Relaxed structures from a DFT study of these cases:
- an O vacancy near the interface of amorphous Al2O3 on amorphous In3GaZn2O8
- an O vacancy with added H near the interface of amorphous Al2O3 on amorphous In3GaZn2O8

They can include metastable forms and reference structures, such as a clean host or a free molecule. Learned potentials proposed many of the starting structures, and made any amorphous part.

A periodic cell (Al52Ga10HIn30O157Zn20, charge +3), relaxed in r2SCAN:
270
Lattice="11 0 0 0 11 0 0 0 26.1985" pbc="T T T"
O 0.683 10.245 0.024
O 7.432 9.352 0.115
In 2.482 3.572 0.251
In 8.317 3.506 0.383
Zn 3.467 0.548 0.697
Zn 6.976 0.191 0.753
In 3.395 7.14 0.893
O 9.412 5.117 1.001
O 1.403 7.797 1.131
In 9.151 8.95 1.171
O 6.032 3.125 1.284
O 3.774 5.085 1.365
In 0.196 6.094 1.47
O 3.304 9.887 1.569
Zn 0.06 2.575 1.665
O 9.213 2.273 1.768
O 3.215 2.163 1.901
Zn 1.376 9.753 1.891
Ga 5.472 4.692 2.16
O 1.155 4.06 2.379
O 5.966 10.935 2.402
O 0.833 0.832 2.514
O 9.468 7.415 2.485
O 8.823 10.485 2.536
Zn 8.544 5.661 2.682
O 6.651 5.939 2.723
In 5.268 1.839 2.84
O 4.007 7.424 2.825
Zn 3.033 4.303 3.131
In 4.377 9.479 3.344
Ga 10.324 0.084 3.44
Ga 2.287 1.505 3.454
Zn 8.825 2.688 3.582
O 0.639 6.527 3.627
O 0.258 9.448 3.575
O 4.828 3.744 3.674
O 7.096 1.936 3.952
O 3.752 0.532 4.125
O 9.399 4.479 4.082
Zn 2.553 7.077 4.123
Ga 10.235 7.724 4.175
In 7.298 10.652 4.231
O 6.118 8.936 4.328
In 0.53 4.461 4.427
O 9.988 1.438 4.595
In 6.428 6.898 4.643
O 1.777 2.601 4.84
O 2.616 5.259 4.805
O 8.562 7.12 5.094
O 3.059 8.727 5.063
Zn 1.268 9.411 5.296
O 8.836 10.133 5.638
In 6.405 2.853 5.695
O 6.831 4.959 5.705
O 10.885 8.114 5.911
Zn 4.356 0.573 6.011
O 6.391 0.557 6.04
In 8.937 5.034 6.14
O 5.103 6.885 6.287
O 4.487 2.541 6.42
In 3.076 4.116 6.388
O 0.131 4.842 6.426
In 9.208 1.004 6.526
Zn 1.286 1.555 6.476
O 8.228 2.964 6.794
O 1.312 10.627 6.757
In 8.902 8.418 6.927
Zn 0.413 6.612 7.113
In 3.94 8.353 7.067
Zn 5.878 5.496 7.362
O 10.728 1.869 7.506
O 4.315 10.389 7.571
O 2.164 2.823 7.729
O 9.393 6.444 7.707
O 1.865 7.799 7.812
In 6.463 10.777 8.037
O 4.187 4.734 8.145
O 7.167 8.752 8.062
Ga 0.974 9.501 8.153
O 8.4 0.568 8.46
In 4.037 2.54 8.677
O 10.229 9.144 8.737
O 5.971 1.765 8.855
In 7.828 2.792 8.9
O 6.868 4.833 8.936
In 0.384 3.004 9.047
O 4.386 8.13 9.237
Zn 8.662 5.64 9.31
O 9.512 3.898 9.736
Zn 2.39 7.545 9.757
O 1.812 9.711 9.793
In 3.942 10.162 9.875
O 3.24 1.127 10.014
In 6.585 8.251 10.03
In 4.92 5.173 10.116
O 6.064 10.32 10.213
In 9.252 0.138 10.307
Ga 10.222 8.084 10.308
O 10.839 1.424 10.442
O 1.824 3.677 10.36
O 8.556 7.247 10.447
O 0.617 6.94 10.536
Zn 1.461 0.447 10.661
O 4.648 3.231 10.727
Zn 5.992 1.637 10.931
O 7.974 1.777 10.91
O 3.266 6.304 11.02
O 6.061 6.512 11.189
O 9.949 9.516 11.547
Ga 3.013 2.697 11.556
In 1.472 5.289 11.658
In 9.359 3.065 11.867
O 3.679 9.518 12.006
Zn 7.926 6.356 12.146
O 2.081 1.267 12.335
In 4.493 7.487 12.303
O 10.845 4.371 12.59
O 7.961 4.509 12.602
O 6.238 8.647 12.596
O 5.245 1.274 12.681
O 2.81 4.072 12.813
Zn 5.428 10.39 12.804
O 9.975 1.448 13.237
Ga 9.941 8.882 13.319
O 8.669 7.544 13.513
Ga 0.793 1.373 13.593
In 2.383 9.373 13.619
O 0.596 8.153 13.799
O 3.367 7.492 14.003
Ga 5.831 2.089 14.199
O 5.646 3.936 14.211
Al 0.016 4.232 14.325
Al 7.517 4.208 14.289
Zn 3.811 4.526 14.285
O 7.643 2.412 14.505
In 7.101 8.531 14.529
O 1.185 10.828 14.521
O 6.274 10.447 14.656
O 0.797 2.739 14.801
O 1.187 5.422 14.848
O 9.385 9.902 14.793
O 9.421 4.492 15.072
In 9.1 1.073 15.178
Al 0.748 7.075 15.212
O 7.24 5.666 15.392
O 3.041 9.396 15.704
O 3.957 5.755 15.849
Al 3.643 7.65 15.846
O 5.181 1.588 15.918
O 5.569 7.667 15.886
Al 8.914 5.93 16.024
O 10.146 7.231 15.972
Al 1.728 10.469 16.214
Al 6.085 0.083 16.261
O 2.883 3.46 16.261
Al 9.676 8.961 16.312
Al 5.685 5.816 16.359
Al 2.209 5.151 16.48
O 1.94 7.07 16.515
Al 1.127 2.552 16.569
O 7.993 8.475 16.583
O 7.775 0.37 16.774
O 10.261 1.952 16.783
O 1.979 1.049 16.883
Al 4.422 2.87 16.938
O 0.215 9.691 16.943
O 0.46 4.192 17.134
O 5.632 4.176 17.232
Al 6.45 8.262 17.43
O 5.451 9.881 17.403
Al 9.693 3.526 17.454
O 8.813 5.129 17.611
O 7.941 2.873 17.866
O 3.938 7.743 17.884
O 6.544 6.414 17.954
Al 7.16 4.446 18.128
Al 7.911 1.208 18.311
O 2.449 5.216 18.279
Al 4.044 9.401 18.317
O 2.539 10.204 18.292
O 4.111 2.013 18.444
Al 2.54 6.919 18.62
Al 2.467 1.073 18.707
Al 0.748 9.591 18.678
O 1.324 2.49 18.804
Al 1.063 4.318 19.009
O 1.239 7.968 19.143
O 6.432 0.67 19.163
O 6.816 8.599 19.175
O 10.057 3.422 19.283
O 10.08 9.067 19.324
O 9.201 0.79 19.476
O 0.011 5.687 19.517
O 0.723 0.159 19.594
Al 10.784 1.794 19.583
Al 7.182 6.866 19.634
Al 4.985 1.593 19.943
O 7.353 4.78 19.906
Al 10.617 7.399 19.908
Al 9.377 5.022 19.972
O 8.877 6.79 19.993
Al 6.375 10.107 20.086
O 4.59 9.321 20.194
O 3.287 6.676 20.314
O 3.336 0.836 20.407
Al 9.354 10.243 20.366
O 1.845 4.219 20.814
O 5.924 6.593 20.91
O 5.789 2.86 20.998
Al 4.54 7.664 20.998
O 7.801 9.898 21.16
O 0.38 1.852 21.311
Al 6.086 4.748 21.314
O 5.579 0.287 21.386
Al 0.894 0.129 21.451
Al 2.874 5.456 21.506
Al 3.778 10.472 21.497
O 0.045 7.423 21.647
O 2.07 9.763 21.577
O 9.695 4.753 21.733
O 10.324 10.399 21.815
Al 1.343 3.072 22.041
Al 6.486 1.656 22.211
O 4.373 4.724 22.235
Al 1.608 8.113 22.378
Al 0.115 5.745 22.51
O 3.755 8.144 22.515
O 8.106 2.276 22.613
O 1.893 6.307 22.678
O 2.802 2.414 22.854
Al 8.633 3.982 22.897
O 7.072 4.922 22.854
Al 7.614 9.598 22.881
O 0.684 4.055 23.287
O 3.938 10.867 23.323
Al 4.191 3.36 23.387
O 6.287 8.645 23.421
O 1.03 0.378 23.45
Al 10.509 10.06 23.541
O 7.106 0.18 23.608
O 5.484 2.125 23.628
O 9.065 8.93 23.641
Al 2.637 0.928 23.793
O 0.742 8.759 23.859
O 10.237 5.918 24.064
Al 8.498 1.514 24.249
Al 4.278 8.12 24.178
Al 5.405 0.214 24.332
O 9.273 3.427 24.5
Al 6.627 5.691 24.46
Al 9.449 7.391 24.526
O 9.859 0.439 24.587
Al 10.925 4.246 24.877
O 5.332 6.881 24.99
O 7.814 6.912 24.962
O 4.113 3.56 25.137
Al 6.644 8.27 25.162
O 2.858 8.028 25.256
O 5.057 9.484 25.262
Al 0.525 0.845 25.352
O 6.694 4.267 25.406
O 2.37 1.225 25.471
Al 1.078 8.543 25.632
O 7.49 1.73 25.704
Al 5.727 2.744 25.674
O 5.138 0.978 25.918
O 0.343 2.593 25.879
O 10.309 7.946 25.946
O 1.11 5.093 25.966
H 4.575 9.614 26.104

A periodic cell (Al52Ga10HIn30O157Zn20, charge +1), relaxed in r2SCAN:
270
Lattice="11 0 0 0 11 0 0 0 26.1985" pbc="T T T"
O 0.329 10.035 0.228
In 8.32 3.488 0.323
O 7.612 9.572 0.308
In 2.585 3.736 0.697
Zn 3.566 0.325 0.762
O 9.376 5.064 1.03
In 3.866 7.611 1.03
O 1.483 7.699 1.117
In 9.456 9.062 1.089
Zn 7.502 0.406 1.182
O 5.972 3.025 1.187
Ga 5.752 4.907 1.206
O 3.937 5.212 1.417
In 0.201 6.04 1.394
O 9.066 2.096 1.677
Zn 10.989 2.369 1.653
O 3.285 9.729 1.811
O 3.279 2.021 1.909
Zn 1.366 9.601 1.979
O 1.031 3.916 2.272
O 5.996 0.059 2.449
O 9.502 7.449 2.391
O 0.853 0.773 2.592
O 6.61 5.75 2.616
O 8.883 10.506 2.574
Zn 8.538 5.696 2.673
In 5.278 1.968 2.876
O 4.038 7.249 3.184
Zn 4.091 5.203 3.446
Ga 2.326 1.54 3.474
Zn 8.859 2.709 3.525
Ga 10.348 0.058 3.56
O 0.613 6.496 3.594
O 0.246 9.399 3.631
In 4.33 9.476 3.603
O 7.168 1.954 3.969
O 9.45 4.475 4.005
O 4.779 3.555 4.133
Ga 10.214 7.692 4.124
O 3.694 0.479 4.23
Zn 2.357 7.137 4.237
In 7.284 10.684 4.235
In 0.66 4.422 4.312
O 6.171 8.92 4.295
O 10.037 1.504 4.602
In 6.412 6.877 4.568
O 2.656 5.295 4.838
O 1.786 2.574 4.898
O 8.555 7.122 4.994
O 2.959 8.749 5.193
Zn 1.175 9.458 5.395
In 6.319 2.92 5.619
O 8.902 10.167 5.576
O 6.862 5.022 5.665
O 10.859 8.068 5.897
O 6.373 0.507 6.029
Zn 4.339 0.536 6.07
In 8.975 4.988 6.061
In 3.112 3.936 6.256
O 0.13 4.845 6.298
O 5.128 6.909 6.262
In 9.165 1.065 6.487
Zn 1.188 1.589 6.533
O 4.519 2.424 6.595
O 8.133 2.977 6.75
In 8.897 8.399 6.854
O 1.174 10.656 6.857
Zn 0.408 6.559 7.081
In 3.895 8.267 7.12
Zn 5.867 5.493 7.325
O 10.623 2.019 7.507
O 4.299 10.311 7.603
O 9.375 6.415 7.654
O 2.129 2.827 7.757
O 1.801 7.767 7.862
O 7.173 8.726 7.979
In 6.445 10.751 8.025
O 4.166 4.729 8.088
Ga 0.938 9.474 8.222
O 8.374 0.556 8.392
In 4.01 2.544 8.706
O 10.183 9.141 8.78
O 5.953 1.712 8.916
In 7.781 2.776 8.855
O 6.828 4.829 8.911
In 0.378 3.022 9.115
O 4.378 8.037 9.237
Zn 8.643 5.596 9.255
O 9.44 3.849 9.717
Zn 2.291 7.504 9.816
O 1.818 9.652 9.842
In 6.569 8.155 9.914
In 3.957 10.11 9.87
O 3.263 1.078 10.001
In 4.82 5.209 10.06
In 9.266 0.076 10.192
O 6.085 10.201 10.189
Ga 10.163 8.047 10.335
O 10.858 1.34 10.382
O 1.831 3.748 10.398
O 8.51 7.195 10.412
O 0.538 6.902 10.612
Zn 1.5 0.437 10.663
O 4.632 3.252 10.721
Zn 5.958 1.643 10.925
O 7.952 1.672 10.881
O 3.207 6.316 11.063
O 6.021 6.492 11.161
O 9.857 9.508 11.516
Ga 2.998 2.756 11.565
In 9.23 2.955 11.861
In 1.426 5.316 11.853
O 3.734 9.536 12.004
Zn 7.878 6.381 12.147
O 2.103 1.296 12.318
In 4.492 7.482 12.3
O 10.831 4.024 12.439
O 7.961 4.532 12.626
O 5.303 1.234 12.683
O 6.252 8.576 12.673
O 2.897 4.087 12.845
Zn 5.52 10.35 12.778
O 10.004 1.391 13.285
Ga 9.919 8.958 13.296
O 8.703 7.556 13.503
Ga 0.823 1.439 13.586
In 2.454 9.474 13.638
O 0.621 8.379 13.731
O 0.915 5.66 14.045
O 3.396 7.542 14.005
Ga 5.883 2.051 14.196
Al 10.95 4.227 14.167
O 5.672 3.898 14.255
Al 7.513 4.209 14.299
Zn 3.838 4.489 14.362
O 7.694 2.409 14.47
In 7.136 8.52 14.573
O 1.3 10.95 14.566
O 0.92 2.874 14.727
O 6.339 10.461 14.665
O 9.39 9.915 14.817
Al 0.744 7.099 14.955
O 9.453 4.476 15.095
In 9.138 1.07 15.203
O 7.279 5.695 15.375
O 3.057 9.397 15.728
Al 3.629 7.645 15.845
O 5.234 1.58 15.923
O 4.036 5.776 15.895
O 10.203 7.26 15.87
O 5.61 7.689 15.939
Al 8.965 5.98 15.975
O 1.912 6.904 16.235
Al 6.132 0.074 16.279
O 2.994 3.532 16.266
Al 9.751 8.965 16.312
Al 1.802 10.534 16.255
Al 5.753 5.86 16.387
Al 1.217 2.64 16.48
O 8.066 8.462 16.628
O 10.384 2.051 16.688
Al 2.361 5.198 16.674
O 7.815 0.394 16.789
O 2.059 1.15 16.868
Al 4.528 2.885 16.937
O 0.271 9.735 16.934
O 0.634 4.314 17.033
O 5.72 4.195 17.226
Al 9.773 3.596 17.35
O 5.48 9.87 17.396
Al 6.512 8.294 17.475
O 8.89 5.189 17.568
O 8.031 2.905 17.794
O 3.844 7.764 17.865
O 6.602 6.418 17.976
Al 7.256 4.473 18.101
O 2.562 10.282 18.232
Al 7.902 1.254 18.325
Al 4.055 9.425 18.319
O 4.186 2.069 18.445
O 2.53 5.302 18.43
Al 2.535 1.159 18.693
Al 0.807 9.638 18.67
O 1.407 2.571 18.811
Al 2.676 6.966 18.921
Al 1.093 4.37 19.064
O 6.447 0.675 19.174
O 10.186 3.509 19.167
O 1.309 8.023 19.172
O 6.781 8.581 19.239
O 10.114 9.105 19.254
O 9.293 0.909 19.369
Al 10.859 1.864 19.537
O 0.05 5.769 19.476
O 0.733 0.204 19.587
Al 7.194 6.869 19.671
O 7.497 4.727 19.877
Al 9.43 5.052 19.923
Al 10.636 7.462 19.898
Al 5.035 1.613 19.959
O 8.898 6.82 20.008
O 4.492 9.409 20.125
Al 6.347 10.055 20.267
Al 9.449 10.37 20.252
O 3.322 0.933 20.392
O 3.412 6.761 20.516
O 1.848 4.282 20.894
O 5.922 6.414 20.877
O 5.799 2.942 21.016
O 7.935 10.225 21.06
Al 4.783 7.806 21.219
O 0.389 1.915 21.29
Al 6.254 4.691 21.285
O 5.536 0.434 21.38
Al 0.893 0.196 21.477
Al 3.757 10.541 21.454
O 9.784 4.672 21.628
Al 2.846 5.529 21.641
O 0.07 7.485 21.624
O 2.057 9.848 21.574
O 10.356 10.395 21.748
O 6.111 8.816 21.946
Al 1.328 3.105 22.101
Al 6.458 1.74 22.287
Al 1.633 8.177 22.396
O 4.221 4.733 22.491
Al 0.007 5.814 22.529
O 3.598 8.19 22.549
Al 7.507 9.573 22.644
O 8.113 2.334 22.691
O 1.785 6.335 22.789
O 7.141 4.898 22.899
O 2.704 2.373 23.031
Al 8.806 4.115 23
O 0.584 4.074 23.333
O 3.948 10.868 23.286
O 0.949 0.397 23.442
Al 10.392 9.98 23.442
O 7.037 0.12 23.54
H 4.54 5.817 23.5
O 8.9 8.889 23.506
Al 4.069 3.336 23.579
O 5.528 2.337 23.701
O 9.68 5.93 23.757
Al 2.594 0.792 23.883
O 0.682 8.796 23.87
O 5.003 6.465 24.133
Al 8.427 1.394 24.211
Al 4.137 8.071 24.184
Al 5.409 10.851 24.332
Al 6.632 5.78 24.371
Al 9.176 7.407 24.501
O 9.769 0.292 24.578
O 9.332 3.396 24.597
O 5.479 9.12 24.713
Al 0.074 3.813 24.983
O 7.471 7.176 25.052
O 2.825 8.198 25.279
Al 0.467 0.58 25.379
O 4.02 3.377 25.351
O 2.279 0.605 25.56
O 7.425 1.771 25.637
Al 5.633 2.429 25.64
Al 1.048 8.404 25.63
O 6.604 4.648 25.701
O 5.074 0.725 25.801
O 10.288 7.712 25.827
O 0.359 2.292 25.895
O 1.068 4.909 25.952
Al 6.46 8.376 26.008

A periodic cell (Al52Ga10HIn30O157Zn20, charge +1), relaxed in r2SCAN:
270
Lattice="11 0 0 0 11 0 0 0 26.1985" pbc="T T T"
O 0.35 10.052 0.223
In 8.308 3.396 0.314
O 7.516 9.402 0.284
H 8.92 5.943 0.404
In 2.601 3.776 0.642
Zn 6.878 0.138 0.839
Zn 3.528 0.346 0.77
O 9.254 5.223 0.962
In 3.879 7.617 1.024
O 1.495 7.723 1.138
In 9.416 9.13 1.07
O 5.957 2.979 1.173
Ga 5.765 4.88 1.18
O 3.954 5.205 1.413
In 0.284 6.069 1.488
Zn 0.135 2.434 1.626
O 9.256 2.368 1.748
O 3.273 9.744 1.815
O 3.255 2.058 1.899
Zn 1.359 9.606 1.979
O 1.06 4.056 2.281
O 9.568 7.467 2.36
O 5.864 0.026 2.473
O 0.868 0.819 2.579
O 6.63 5.737 2.578
O 8.869 10.543 2.552
In 5.256 1.986 2.883
Zn 8.526 5.818 2.87
O 4.096 7.24 3.221
Zn 4.074 5.191 3.432
Ga 10.341 0.112 3.5
Ga 2.329 1.567 3.487
Zn 8.856 2.74 3.575
O 0.641 6.553 3.648
O 0.247 9.452 3.635
In 4.343 9.521 3.592
O 7.157 1.955 3.93
O 9.478 4.517 4.009
O 4.778 3.565 4.137
Ga 10.229 7.76 4.123
O 3.683 0.515 4.239
In 7.306 10.709 4.191
Zn 2.408 7.163 4.279
O 6.176 8.953 4.308
In 0.674 4.462 4.352
In 6.328 6.9 4.55
O 10.034 1.508 4.606
O 1.775 2.61 4.896
O 2.667 5.314 4.855
O 8.542 7.118 4.905
O 2.966 8.798 5.193
Zn 1.173 9.495 5.397
In 6.319 2.92 5.612
O 6.848 5.043 5.643
O 8.873 10.172 5.583
O 10.835 8.112 5.905
O 6.369 0.534 6.004
Zn 4.336 0.562 6.074
In 8.961 5.006 6.07
In 3.119 3.967 6.283
O 0.12 4.877 6.326
O 5.101 6.922 6.274
In 9.176 1.063 6.489
Zn 1.183 1.616 6.532
O 4.519 2.449 6.597
O 8.134 2.991 6.727
In 8.867 8.423 6.846
O 1.153 10.687 6.862
Zn 0.389 6.601 7.085
In 3.893 8.303 7.13
Zn 5.866 5.508 7.321
O 10.613 2.069 7.488
O 9.338 6.448 7.633
O 4.294 10.343 7.604
O 2.13 2.838 7.757
O 1.794 7.797 7.852
O 7.147 8.741 7.975
In 6.441 10.773 8.009
O 4.165 4.747 8.095
Ga 0.927 9.499 8.226
O 8.373 0.569 8.382
In 4.01 2.555 8.711
In 7.785 2.79 8.843
O 10.172 9.159 8.778
O 5.956 1.729 8.903
O 6.829 4.838 8.896
In 0.376 3.041 9.116
O 4.367 8.07 9.242
Zn 8.634 5.616 9.252
O 9.437 3.87 9.7
Zn 2.293 7.525 9.811
O 1.812 9.669 9.842
In 6.566 8.185 9.928
In 3.955 10.132 9.882
O 3.259 1.095 10.006
In 4.824 5.213 10.067
In 9.261 0.083 10.187
O 6.085 10.233 10.18
Ga 10.164 8.062 10.334
O 10.854 1.349 10.359
O 1.844 3.756 10.386
O 8.507 7.214 10.402
O 0.537 6.91 10.588
Zn 1.492 0.45 10.666
O 4.639 3.257 10.72
Zn 5.963 1.641 10.919
O 7.953 1.681 10.865
O 3.208 6.328 11.054
O 6.021 6.507 11.15
O 9.858 9.522 11.512
Ga 3.001 2.759 11.565
In 1.431 5.324 11.838
In 9.221 2.962 11.856
O 3.729 9.548 12.006
Zn 7.878 6.389 12.136
O 2.095 1.305 12.317
In 4.489 7.492 12.297
O 10.837 4.02 12.405
O 7.938 4.534 12.585
O 5.298 1.243 12.677
O 6.251 8.59 12.652
O 2.899 4.096 12.838
Zn 5.511 10.36 12.793
O 9.996 1.395 13.273
Ga 9.913 8.97 13.293
O 8.697 7.569 13.485
Ga 0.814 1.443 13.584
In 2.447 9.478 13.639
O 0.615 8.386 13.721
O 0.905 5.671 14.012
O 3.393 7.543 13.999
Al 10.942 4.235 14.134
Ga 5.876 2.067 14.189
O 5.67 3.911 14.238
Al 7.519 4.223 14.273
O 7.689 2.419 14.45
Zn 3.837 4.503 14.357
In 7.123 8.508 14.567
O 1.294 10.958 14.566
O 0.905 2.887 14.716
O 6.333 10.453 14.66
O 9.389 9.924 14.812
Al 0.735 7.098 14.94
O 9.427 4.505 15.009
In 9.124 1.077 15.194
O 7.267 5.713 15.345
O 3.044 9.397 15.722
Al 3.623 7.643 15.844
O 5.227 1.579 15.91
O 4.03 5.774 15.892
Al 8.958 5.971 15.947
O 10.192 7.259 15.853
O 5.602 7.689 15.931
O 1.903 6.894 16.218
Al 6.125 0.07 16.273
O 2.984 3.53 16.262
Al 9.744 8.963 16.303
Al 1.793 10.537 16.257
Al 5.752 5.858 16.377
Al 1.2 2.647 16.468
O 8.059 8.469 16.617
O 10.365 2.062 16.677
Al 2.354 5.195 16.674
O 7.806 0.4 16.78
O 2.034 1.156 16.87
Al 4.521 2.882 16.93
O 0.261 9.733 16.93
O 0.622 4.309 17.04
O 5.718 4.188 17.21
Al 9.759 3.579 17.396
O 5.476 9.863 17.388
O 8.872 5.166 17.528
Al 6.513 8.285 17.475
O 8.017 2.893 17.827
O 3.832 7.764 17.851
O 6.598 6.414 17.96
Al 7.242 4.467 18.11
O 2.557 10.281 18.22
Al 7.895 1.236 18.33
Al 4.052 9.422 18.315
O 4.186 2.055 18.435
O 2.524 5.302 18.428
Al 2.53 1.158 18.691
Al 0.802 9.629 18.665
O 1.402 2.571 18.829
Al 2.675 6.966 18.918
Al 1.091 4.373 19.074
O 6.444 0.636 19.167
O 10.169 3.497 19.193
O 1.3 8.01 19.152
O 6.789 8.563 19.236
O 10.116 9.094 19.26
O 9.295 0.897 19.368
O 0.024 5.752 19.476
O 0.734 0.195 19.587
Al 10.859 1.857 19.551
Al 7.19 6.833 19.677
Al 5.045 1.588 19.945
O 7.469 4.759 19.877
Al 10.639 7.448 19.903
Al 9.407 5.044 19.966
O 8.898 6.82 20.037
O 4.489 9.402 20.117
Al 6.349 10.028 20.263
Al 9.454 10.361 20.251
O 3.326 0.922 20.386
O 3.406 6.777 20.509
O 1.845 4.306 20.893
O 5.911 6.427 20.876
O 5.859 2.893 20.971
O 7.94 10.221 21.06
Al 4.779 7.799 21.226
O 0.404 1.904 21.297
Al 6.113 4.691 21.335
O 5.541 0.411 21.385
Al 3.761 10.53 21.45
Al 0.904 0.183 21.472
Al 2.914 5.518 21.637
O 0.12 7.455 21.619
O 2.063 9.836 21.576
O 9.779 4.643 21.658
O 10.364 10.389 21.748
O 6.108 8.816 21.927
Al 1.352 3.106 22.081
Al 6.455 1.737 22.259
O 4.346 4.644 22.28
Al 1.67 8.15 22.4
Al 0.061 5.784 22.528
O 3.61 8.185 22.563
Al 7.508 9.536 22.622
O 8.124 2.263 22.734
O 1.843 6.303 22.799
O 7.135 4.851 22.891
O 2.739 2.411 23.011
Al 8.775 4.056 22.994
O 0.617 4.057 23.326
O 3.937 10.895 23.276
O 0.962 0.405 23.448
Al 10.405 9.951 23.43
Al 4.117 3.398 23.526
O 8.899 8.87 23.486
O 7.021 0.043 23.568
O 5.548 2.341 23.692
O 9.798 5.949 23.781
Al 2.605 0.843 23.865
O 0.683 8.775 23.869
Al 8.365 1.238 24.2
Al 4.119 7.892 24.196
Al 6.548 5.708 24.35
Al 5.369 10.76 24.308
O 5.012 6.431 24.385
Al 9.208 7.403 24.462
O 9.773 0.244 24.579
O 9.322 3.48 24.634
O 5.433 9.056 24.698
Al 0.066 3.844 24.956
O 7.549 7.031 25.067
O 4.021 3.359 25.314
O 2.809 8.168 25.289
Al 0.485 0.587 25.354
O 2.307 0.645 25.546
O 7.43 1.68 25.647
Al 5.639 2.448 25.596
Al 1.046 8.402 25.634
O 6.626 4.531 25.681
O 5.14 0.667 25.822
O 10.255 7.744 25.845
O 0.377 2.31 25.855
Al 6.4 8.178 25.907
O 1.013 4.935 25.98
